Relaxed structures from a DFT study of Ni on Ga's site at the threading edge (a-type) dislocation in GaN (P63mc)

They can include metastable forms and reference structures, such as a clean host or a free molecule. Learned potentials proposed many of the starting structures, and made any amorphous part.

The defect in the perfect supercell (Ga335N336Ni, charge +1, net moment 2 μB), relaxed in r2SCAN:
672
Lattice="17.5099 -19.2996 0 20.6935 19.2996 0 0 0 10.3674" pbc="T T T"
Ga 19.107 -14.716 -0.001
Ga 1.585 -0.917 0
Ga 36.62 -0.917 0
Ga 3.183 1.843 -0.001
N 17.51 -17.464 1.934
N 15.916 -14.705 1.948
N 19.103 -14.706 1.948
N 22.286 -14.705 1.948
N 11.142 -11.947 1.948
N 14.326 -11.949 1.948
N 17.51 -11.95 1.948
N 20.693 -11.949 1.948
N 23.877 -11.948 1.948
N 9.55 -9.19 1.948
N 12.735 -9.191 1.948
N 15.918 -9.192 1.948
N 19.101 -9.192 1.948
N 22.285 -9.192 1.948
N 25.469 -9.191 1.948
N 7.959 -6.433 1.948
N 11.143 -6.434 1.947
N 14.326 -6.434 1.948
N 17.51 -6.434 1.948
N 20.693 -6.434 1.948
N 23.876 -6.434 1.948
N 27.06 -6.433 1.948
N 30.244 -6.432 1.948
N 6.367 -3.675 1.948
N 9.551 -3.676 1.948
N 12.735 -3.677 1.947
N 15.918 -3.677 1.947
N 19.101 -3.677 1.947
N 22.285 -3.677 1.947
N 25.468 -3.677 1.948
N 28.652 -3.676 1.948
N 31.836 -3.675 1.948
N 1.592 -0.92 1.948
N 4.776 -0.918 1.948
N 7.96 -0.919 1.948
N 11.143 -0.919 1.947
N 14.326 -0.919 1.947
N 17.51 -0.919 1.947
N 20.693 -0.919 1.947
N 23.876 -0.919 1.947
N 27.06 -0.919 1.948
N 30.244 -0.918 1.948
N 33.428 -0.918 1.948
N 36.611 -0.92 1.948
N 3.187 1.839 1.948
N 6.368 1.838 1.948
N 9.552 1.838 1.947
N 12.735 1.838 1.947
N 15.918 1.838 1.947
N 19.101 1.838 1.947
N 22.285 1.838 1.947
N 25.468 1.838 1.947
N 28.652 1.839 1.948
N 31.835 1.839 1.948
N 35.016 1.839 1.948
N 7.96 4.595 1.948
N 11.143 4.596 1.947
N 14.327 4.596 1.947
N 17.51 4.596 1.947
N 20.693 4.596 1.947
N 23.876 4.596 1.947
N 27.06 4.596 1.948
N 30.243 4.596 1.948
N 33.426 4.595 1.948
N 9.551 7.352 1.947
N 12.735 7.353 1.948
N 15.918 7.354 1.947
N 19.102 7.354 1.947
N 22.285 7.354 1.948
N 25.468 7.353 1.948
N 28.652 7.353 1.948
N 11.143 10.11 1.948
N 14.327 10.111 1.948
N 17.51 10.111 1.948
N 20.693 10.111 1.948
N 23.877 10.111 1.948
N 27.06 10.11 1.948
N 15.918 12.868 1.948
N 19.102 12.869 1.948
N 22.285 12.868 1.948
N 25.469 12.868 1.948
N 17.51 15.626 1.948
N 20.694 15.626 1.948
N 23.877 15.625 1.948
Ga 14.323 -15.622 2.588
Ga 17.509 -15.623 2.576
Ga 20.696 -15.623 2.588
Ga 12.732 -12.866 2.587
Ga 15.917 -12.866 2.587
Ga 19.102 -12.866 2.587
Ga 22.287 -12.866 2.587
Ga 11.142 -10.109 2.587
Ga 14.326 -10.109 2.587
Ga 17.51 -10.109 2.587
Ga 20.693 -10.11 2.587
Ga 23.878 -10.109 2.586
Ga 27.061 -10.109 2.586
Ga 9.551 -7.352 2.586
Ga 12.735 -7.352 2.586
Ga 15.918 -7.352 2.586
Ga 19.101 -7.352 2.586
Ga 22.285 -7.352 2.586
Ga 25.469 -7.352 2.586
Ga 28.652 -7.352 2.586
Ga 4.776 -4.594 2.587
Ga 7.96 -4.595 2.586
Ga 11.143 -4.595 2.586
Ga 14.327 -4.595 2.586
Ga 17.51 -4.595 2.586
Ga 20.693 -4.595 2.586
Ga 23.876 -4.595 2.586
Ga 27.06 -4.595 2.586
Ga 30.243 -4.594 2.587
Ga 3.186 -1.837 2.587
Ga 6.369 -1.838 2.587
Ga 9.552 -1.838 2.586
Ga 12.735 -1.838 2.586
Ga 15.918 -1.838 2.586
Ga 19.101 -1.838 2.586
Ga 22.285 -1.838 2.586
Ga 25.468 -1.838 2.586
Ga 28.651 -1.838 2.586
Ga 31.834 -1.837 2.587
Ga 35.017 -1.837 2.588
Ga 1.594 0.92 2.576
Ga 4.779 0.919 2.587
Ga 7.961 0.919 2.586
Ga 11.144 0.919 2.586
Ga 14.327 0.919 2.586
Ga 17.51 0.919 2.586
Ga 20.693 0.919 2.586
Ga 23.876 0.919 2.586
Ga 27.059 0.919 2.586
Ga 30.242 0.92 2.587
Ga 33.424 0.919 2.587
Ga 36.609 0.921 2.576
Ga 6.37 3.676 2.587
Ga 9.552 3.676 2.586
Ga 12.735 3.676 2.586
Ga 15.918 3.676 2.586
Ga 19.101 3.677 2.586
Ga 22.285 3.677 2.586
Ga 25.468 3.677 2.586
Ga 28.65 3.677 2.586
Ga 31.833 3.677 2.587
Ga 7.96 6.433 2.586
Ga 11.143 6.434 2.586
Ga 14.327 6.434 2.586
Ga 17.51 6.434 2.586
Ga 20.693 6.434 2.586
Ga 23.876 6.434 2.586
Ga 27.059 6.434 2.586
Ga 30.242 6.434 2.586
Ga 12.735 9.191 2.586
Ga 15.918 9.191 2.586
Ga 19.102 9.191 2.587
Ga 22.285 9.191 2.587
Ga 25.468 9.191 2.586
Ga 28.652 9.191 2.586
Ga 14.326 11.948 2.586
Ga 17.509 11.948 2.587
Ga 20.693 11.948 2.587
Ga 23.877 11.948 2.587
Ga 27.061 11.948 2.586
Ga 15.917 14.706 2.587
Ga 19.101 14.706 2.587
Ga 22.286 14.706 2.587
Ga 20.694 17.462 2.589
N 14.325 -15.623 4.54
N 17.51 -15.624 4.532
N 20.694 -15.624 4.54
N 12.734 -12.867 4.54
N 15.918 -12.868 4.54
N 19.101 -12.868 4.54
N 22.285 -12.867 4.54
N 11.142 -10.11 4.54
N 14.326 -10.111 4.54
N 17.51 -10.111 4.54
N 20.693 -10.111 4.54
N 23.877 -10.11 4.54
N 27.061 -10.109 4.539
N 9.551 -7.352 4.539
N 12.735 -7.353 4.539
N 15.918 -7.354 4.54
N 19.101 -7.354 4.54
N 22.285 -7.354 4.539
N 25.469 -7.353 4.54
N 28.653 -7.352 4.54
N 4.775 -4.594 4.54
N 7.959 -4.595 4.54
N 11.143 -4.596 4.539
N 14.326 -4.596 4.539
N 17.51 -4.596 4.539
N 20.693 -4.596 4.539
N 23.877 -4.596 4.539
N 27.06 -4.595 4.54
N 30.244 -4.594 4.54
N 3.184 -1.837 4.54
N 6.367 -1.838 4.54
N 9.551 -1.838 4.539
N 12.735 -1.839 4.539
N 15.918 -1.839 4.539
N 19.102 -1.839 4.539
N 22.285 -1.839 4.539
N 25.468 -1.838 4.539
N 28.652 -1.838 4.54
N 31.836 -1.837 4.54
N 35.02 -1.836 4.54
N 1.592 0.92 4.532
N 4.776 0.919 4.54
N 7.959 0.919 4.54
N 11.143 0.919 4.539
N 14.327 0.919 4.539
N 17.51 0.919 4.539
N 20.693 0.919 4.539
N 23.877 0.919 4.539
N 27.06 0.919 4.539
N 30.244 0.919 4.54
N 33.427 0.92 4.54
N 36.611 0.92 4.532
N 6.368 3.676 4.54
N 9.552 3.676 4.539
N 12.735 3.676 4.539
N 15.918 3.676 4.539
N 19.102 3.676 4.539
N 22.285 3.676 4.539
N 25.468 3.676 4.539
N 28.651 3.676 4.54
N 31.835 3.676 4.54
N 7.959 6.433 4.539
N 11.143 6.434 4.539
N 14.327 6.434 4.539
N 17.51 6.434 4.539
N 20.693 6.434 4.539
N 23.876 6.434 4.539
N 27.06 6.434 4.539
N 30.243 6.434 4.54
N 12.735 9.191 4.539
N 15.918 9.191 4.539
N 19.102 9.191 4.54
N 22.285 9.191 4.54
N 25.468 9.191 4.54
N 28.652 9.191 4.54
N 14.327 11.949 4.54
N 17.51 11.949 4.54
N 20.693 11.949 4.54
N 23.877 11.949 4.54
N 27.06 11.948 4.54
N 15.918 14.706 4.54
N 19.102 14.706 4.54
N 22.285 14.706 4.54
N 20.694 17.463 4.541
Ga 17.51 -17.463 5.168
Ga 15.917 -14.706 5.175
Ga 19.102 -14.706 5.176
Ga 22.288 -14.705 5.178
Ga 11.141 -11.947 5.178
Ga 14.325 -11.948 5.178
Ga 17.51 -11.948 5.178
Ga 20.694 -11.949 5.178
Ga 23.879 -11.948 5.178
Ga 9.55 -9.19 5.178
Ga 12.734 -9.191 5.178
Ga 15.918 -9.191 5.178
Ga 19.102 -9.191 5.178
Ga 22.286 -9.191 5.178
Ga 25.469 -9.191 5.178
Ga 7.959 -6.433 5.178
Ga 11.143 -6.434 5.178
Ga 14.326 -6.434 5.178
Ga 17.51 -6.434 5.178
Ga 20.693 -6.434 5.178
Ga 23.877 -6.434 5.178
Ga 27.061 -6.433 5.178
Ga 30.244 -6.433 5.178
Ga 6.368 -3.676 5.178
Ga 9.552 -3.676 5.178
Ga 12.735 -3.677 5.178
Ga 15.918 -3.677 5.178
Ga 19.102 -3.677 5.178
Ga 22.285 -3.677 5.178
Ga 25.468 -3.677 5.178
Ga 28.652 -3.676 5.178
Ga 31.835 -3.676 5.178
Ga 1.592 -0.918 5.176
Ga 4.777 -0.919 5.179
Ga 7.961 -0.919 5.178
Ga 11.144 -0.919 5.178
Ga 14.327 -0.919 5.178
Ga 17.51 -0.919 5.178
Ga 20.693 -0.92 5.178
Ga 23.876 -0.919 5.178
Ga 27.06 -0.919 5.178
Ga 30.243 -0.919 5.178
Ga 33.426 -0.919 5.179
Ga 36.611 -0.918 5.176
Ga 3.184 1.837 5.176
Ga 6.369 1.838 5.179
Ga 9.552 1.838 5.178
Ga 12.735 1.838 5.178
Ga 15.918 1.838 5.178
Ga 19.102 1.838 5.178
Ga 22.285 1.838 5.178
Ga 25.468 1.838 5.178
Ga 28.651 1.838 5.178
Ga 31.834 1.838 5.179
Ga 35.019 1.838 5.176
Ga 7.961 4.595 5.178
Ga 11.144 4.595 5.178
Ga 14.327 4.595 5.178
Ga 17.51 4.595 5.178
Ga 20.693 4.595 5.178
Ga 23.876 4.595 5.178
Ga 27.059 4.595 5.178
Ga 30.242 4.596 5.178
Ga 33.425 4.596 5.178
Ga 9.552 7.352 5.178
Ga 12.735 7.353 5.178
Ga 15.918 7.352 5.178
Ga 19.102 7.352 5.178
Ga 22.285 7.352 5.178
Ga 25.468 7.353 5.178
Ga 28.651 7.353 5.178
Ga 11.143 10.11 5.178
Ga 14.326 10.11 5.178
Ga 17.51 10.11 5.178
Ga 20.693 10.11 5.178
Ga 23.877 10.11 5.178
Ga 27.06 10.11 5.178
Ga 15.918 12.867 5.178
Ga 19.102 12.867 5.178
Ga 22.285 12.866 5.178
Ga 25.469 12.867 5.178
Ga 17.509 15.624 5.179
Ga 20.694 15.623 5.179
Ga 23.878 15.624 5.179
N 17.51 -17.462 7.12
N 15.919 -14.708 7.13
N 19.1 -14.708 7.131
N 22.286 -14.705 7.131
N 20.692 -11.95 7.132
N 11.142 -11.948 7.131
N 14.327 -11.95 7.132
N 17.51 -11.95 7.132
N 23.877 -11.948 7.131
N 9.551 -9.19 7.131
N 12.735 -9.192 7.132
N 15.918 -9.192 7.132
N 19.101 -9.192 7.132
N 22.284 -9.192 7.132
N 25.469 -9.191 7.131
N 7.959 -6.433 7.131
N 11.143 -6.434 7.131
N 14.326 -6.434 7.131
N 17.51 -6.434 7.131
N 20.693 -6.434 7.131
N 23.876 -6.434 7.131
N 27.06 -6.433 7.131
N 30.244 -6.432 7.131
N 6.367 -3.675 7.132
N 9.551 -3.676 7.131
N 12.735 -3.677 7.131
N 15.918 -3.677 7.131
N 19.101 -3.677 7.131
N 22.285 -3.677 7.131
N 25.468 -3.676 7.131
N 28.652 -3.676 7.131
N 31.836 -3.675 7.132
N 1.591 -0.915 7.131
N 4.775 -0.918 7.132
N 7.959 -0.919 7.131
N 11.143 -0.919 7.131
N 14.326 -0.919 7.131
N 17.51 -0.919 7.131
N 20.693 -0.919 7.131
N 23.877 -0.919 7.131
N 27.06 -0.919 7.131
N 30.244 -0.918 7.132
N 33.428 -0.918 7.132
N 36.612 -0.915 7.131
N 3.182 1.838 7.131
N 6.367 1.838 7.132
N 9.551 1.838 7.131
N 12.735 1.838 7.131
N 15.918 1.838 7.131
N 19.101 1.838 7.131
N 22.285 1.838 7.131
N 25.468 1.838 7.131
N 28.652 1.838 7.132
N 31.836 1.838 7.132
N 35.021 1.839 7.13
N 7.959 4.595 7.131
N 11.143 4.596 7.131
N 14.327 4.596 7.131
N 17.51 4.596 7.131
N 20.693 4.596 7.131
N 23.876 4.596 7.131
N 27.06 4.596 7.131
N 30.243 4.596 7.131
N 33.427 4.595 7.131
N 9.551 7.352 7.131
N 12.735 7.353 7.131
N 15.918 7.354 7.131
N 19.102 7.354 7.131
N 22.285 7.354 7.131
N 25.468 7.353 7.131
N 28.652 7.353 7.131
N 11.143 10.11 7.131
N 14.327 10.111 7.131
N 17.51 10.111 7.131
N 20.693 10.111 7.132
N 23.877 10.111 7.131
N 27.06 10.111 7.131
N 15.918 12.869 7.132
N 19.102 12.869 7.132
N 22.285 12.869 7.132
N 25.468 12.869 7.132
N 17.511 15.627 7.133
N 20.694 15.626 7.132
N 23.876 15.627 7.132
Ga 14.324 -15.623 7.768
Ga 17.509 -15.63 7.765
Ga 20.695 -15.623 7.768
Ga 12.733 -12.866 7.77
Ga 15.918 -12.869 7.769
Ga 19.101 -12.869 7.769
Ga 22.286 -12.866 7.77
Ga 11.142 -10.109 7.77
Ga 14.326 -10.11 7.77
Ga 17.51 -10.11 7.77
Ga 20.693 -10.11 7.77
Ga 23.877 -10.109 7.77
Ga 27.061 -10.109 7.77
Ga 9.551 -7.352 7.77
Ga 12.735 -7.352 7.77
Ga 15.918 -7.353 7.77
Ga 19.101 -7.353 7.77
Ga 22.285 -7.353 7.77
Ga 25.469 -7.352 7.77
Ga 28.652 -7.352 7.77
Ga 4.776 -4.593 7.77
Ga 7.96 -4.595 7.77
Ga 11.143 -4.595 7.77
Ga 14.327 -4.595 7.77
Ga 17.51 -4.595 7.77
Ga 20.693 -4.595 7.77
Ga 23.876 -4.595 7.77
Ga 27.06 -4.595 7.77
Ga 30.244 -4.594 7.77
Ga 3.184 -1.835 7.77
Ga 6.368 -1.837 7.77
Ga 9.552 -1.838 7.77
Ga 12.735 -1.838 7.77
Ga 15.918 -1.838 7.769
Ga 19.101 -1.838 7.77
Ga 22.285 -1.838 7.77
Ga 25.468 -1.838 7.77
Ga 28.651 -1.838 7.77
Ga 31.835 -1.837 7.77
Ga 35.02 -1.834 7.77
Ga 1.588 0.924 7.768
Ga 4.775 0.92 7.77
Ga 7.96 0.919 7.77
Ga 11.144 0.919 7.77
Ga 14.327 0.919 7.769
Ga 17.51 0.919 7.77
Ga 20.693 0.919 7.77
Ga 23.876 0.919 7.77
Ga 27.059 0.919 7.77
Ga 30.243 0.92 7.77
Ga 33.428 0.92 7.77
Ga 36.615 0.925 7.767
Ga 6.369 3.676 7.77
Ga 9.552 3.676 7.77
Ga 12.735 3.677 7.77
Ga 15.918 3.677 7.77
Ga 19.101 3.677 7.77
Ga 22.285 3.677 7.77
Ga 25.468 3.677 7.77
Ga 28.651 3.677 7.77
Ga 31.834 3.677 7.77
Ga 7.96 6.433 7.77
Ga 11.143 6.434 7.77
Ga 14.327 6.434 7.77
Ga 17.51 6.434 7.77
Ga 20.693 6.434 7.77
Ga 23.876 6.434 7.77
Ga 27.059 6.434 7.77
Ga 30.243 6.434 7.77
Ga 12.735 9.191 7.77
Ga 15.918 9.191 7.77
Ga 19.101 9.191 7.77
Ga 22.285 9.191 7.77
Ga 25.468 9.191 7.77
Ga 28.652 9.191 7.77
Ga 14.326 11.949 7.77
Ga 17.509 11.949 7.77
Ga 20.693 11.949 7.77
Ga 23.877 11.949 7.77
Ga 27.061 11.949 7.77
Ga 15.918 14.707 7.77
Ga 19.101 14.706 7.77
Ga 22.286 14.706 7.77
Ga 20.694 17.463 7.769
N 14.322 -15.623 9.722
N 17.509 -15.636 9.722
N 20.696 -15.624 9.722
N 12.733 -12.867 9.723
N 15.92 -12.875 9.723
N 19.099 -12.876 9.723
N 22.285 -12.868 9.723
N 11.142 -10.11 9.723
N 14.327 -10.114 9.723
N 17.51 -10.115 9.723
N 20.692 -10.114 9.723
N 23.877 -10.11 9.723
N 27.061 -10.109 9.723
N 9.551 -7.352 9.723
N 12.735 -7.354 9.723
N 15.918 -7.355 9.723
N 19.101 -7.355 9.723
N 22.284 -7.355 9.723
N 25.469 -7.353 9.723
N 28.653 -7.352 9.723
N 4.774 -4.592 9.723
N 7.959 -4.594 9.723
N 11.143 -4.596 9.723
N 14.327 -4.597 9.723
N 17.51 -4.597 9.723
N 20.693 -4.597 9.723
N 23.876 -4.596 9.723
N 27.061 -4.595 9.723
N 30.245 -4.594 9.723
N 3.179 -1.832 9.724
N 6.366 -1.837 9.723
N 9.551 -1.838 9.723
N 12.735 -1.839 9.723
N 15.918 -1.839 9.723
N 19.101 -1.839 9.723
N 22.285 -1.839 9.723
N 25.469 -1.839 9.723
N 28.653 -1.838 9.723
N 31.838 -1.836 9.724
N 35.024 -1.831 9.724
N 1.587 0.927 9.724
N 4.772 0.921 9.723
N 7.958 0.919 9.723
N 11.143 0.919 9.723
N 14.326 0.919 9.723
N 17.51 0.919 9.723
N 20.693 0.919 9.723
N 23.877 0.919 9.723
N 27.06 0.919 9.723
N 30.245 0.92 9.723
N 33.431 0.921 9.723
N 36.615 0.928 9.723
N 6.369 3.676 9.723
N 9.552 3.676 9.723
N 12.735 3.676 9.723
N 15.918 3.676 9.723
N 19.102 3.676 9.723
N 22.285 3.676 9.723
N 25.468 3.676 9.723
N 28.651 3.676 9.723
N 31.834 3.676 9.723
N 7.959 6.433 9.723
N 11.143 6.434 9.723
N 14.327 6.434 9.723
N 17.51 6.434 9.723
N 20.693 6.434 9.723
N 23.876 6.434 9.723
N 27.06 6.434 9.723
N 30.243 6.434 9.723
N 12.735 9.191 9.723
N 15.918 9.192 9.723
N 19.102 9.192 9.723
N 22.285 9.192 9.723
N 25.468 9.191 9.723
N 28.652 9.191 9.723
N 14.327 11.95 9.723
N 17.51 11.95 9.723
N 20.693 11.949 9.723
N 23.877 11.949 9.723
N 27.06 11.949 9.723
N 15.92 14.709 9.724
N 19.102 14.707 9.724
N 22.285 14.707 9.724
N 20.694 17.463 9.722
Ni 17.509 -17.463 10.354
Ga 15.912 -14.715 10.366
Ga 22.29 -14.705 10.362
Ga 14.325 -11.951 10.363
Ga 17.51 -11.952 10.363
Ga 20.694 -11.952 10.363
Ga 11.14 -11.947 10.362
Ga 23.879 -11.948 10.362
Ga 9.55 -9.19 10.362
Ga 12.734 -9.192 10.362
Ga 15.918 -9.193 10.362
Ga 19.101 -9.193 10.362
Ga 22.285 -9.193 10.362
Ga 25.47 -9.191 10.362
Ga 7.959 -6.433 10.362
Ga 11.143 -6.434 10.362
Ga 14.326 -6.434 10.362
Ga 17.51 -6.435 10.362
Ga 20.693 -6.435 10.362
Ga 23.877 -6.434 10.362
Ga 27.061 -6.433 10.362
Ga 30.244 -6.433 10.362
Ga 6.368 -3.675 10.362
Ga 9.552 -3.676 10.362
Ga 12.735 -3.677 10.362
Ga 15.918 -3.677 10.362
Ga 19.102 -3.677 10.362
Ga 22.285 -3.677 10.362
Ga 25.468 -3.677 10.362
Ga 28.652 -3.676 10.362
Ga 31.836 -3.675 10.362
Ga 4.776 -0.918 10.363
Ga 7.96 -0.919 10.362
Ga 11.143 -0.919 10.362
Ga 14.327 -0.92 10.361
Ga 17.51 -0.92 10.361
Ga 20.693 -0.92 10.362
Ga 23.877 -0.919 10.362
Ga 27.06 -0.919 10.362
Ga 30.243 -0.919 10.362
Ga 33.428 -0.917 10.363
Ga 6.369 1.838 10.362
Ga 9.552 1.838 10.362
Ga 12.735 1.838 10.361
Ga 15.918 1.838 10.361
Ga 19.102 1.838 10.362
Ga 22.285 1.838 10.361
Ga 25.468 1.838 10.362
Ga 28.651 1.838 10.362
Ga 31.835 1.839 10.362
Ga 35.02 1.844 10.366
Ga 7.962 4.595 10.362
Ga 11.144 4.595 10.361
Ga 14.327 4.595 10.362
Ga 17.51 4.595 10.362
Ga 20.693 4.595 10.361
Ga 23.876 4.595 10.362
Ga 27.059 4.595 10.362
Ga 30.241 4.596 10.362
Ga 33.423 4.596 10.362
Ga 9.552 7.352 10.362
Ga 12.735 7.353 10.362
Ga 15.918 7.353 10.362
Ga 19.102 7.352 10.362
Ga 22.285 7.352 10.362
Ga 25.468 7.353 10.362
Ga 28.651 7.353 10.362
Ga 11.143 10.11 10.362
Ga 14.327 10.11 10.362
Ga 17.51 10.11 10.362
Ga 20.693 10.11 10.362
Ga 23.877 10.11 10.362
Ga 27.06 10.11 10.362
Ga 15.918 12.868 10.362
Ga 19.102 12.867 10.362
Ga 22.285 12.866 10.362
Ga 25.468 12.868 10.362
Ga 17.511 15.626 10.363
Ga 20.694 15.623 10.363
Ga 23.876 15.625 10.363
